Relaxed surfaces of Ti3C2H (R3m)

Miller indices refer to the conventional cell with roughly a = 3.1 Å, c = 22.2 Å. A slab's termination, or an adsorbate's site, needn't be the most stable one. Unless it was free, the lattice is the bulk crystal's, which may come from another functional.

A (0001) slab (4 C, 2 H and 6 Ti atoms), relaxed in r2SCAN with the first 5 atoms held:
12
Lattice="3.0857 0 0 -1.5429 2.6723 0 0 0 27.7459" pbc="T T F"
C 0 0 10.991
Ti 1.543 0.891 12.107
H 0 1.782 12.946
Ti 0 1.782 14.8
C 0 0 15.869
Ti 0 0 7.389
C 1.543 0.891 8.396
Ti 0 1.782 9.743
Ti 1.543 0.891 17.176
C 0 1.782 18.443
Ti 0 0 19.52
H 1.543 0.891 20.51
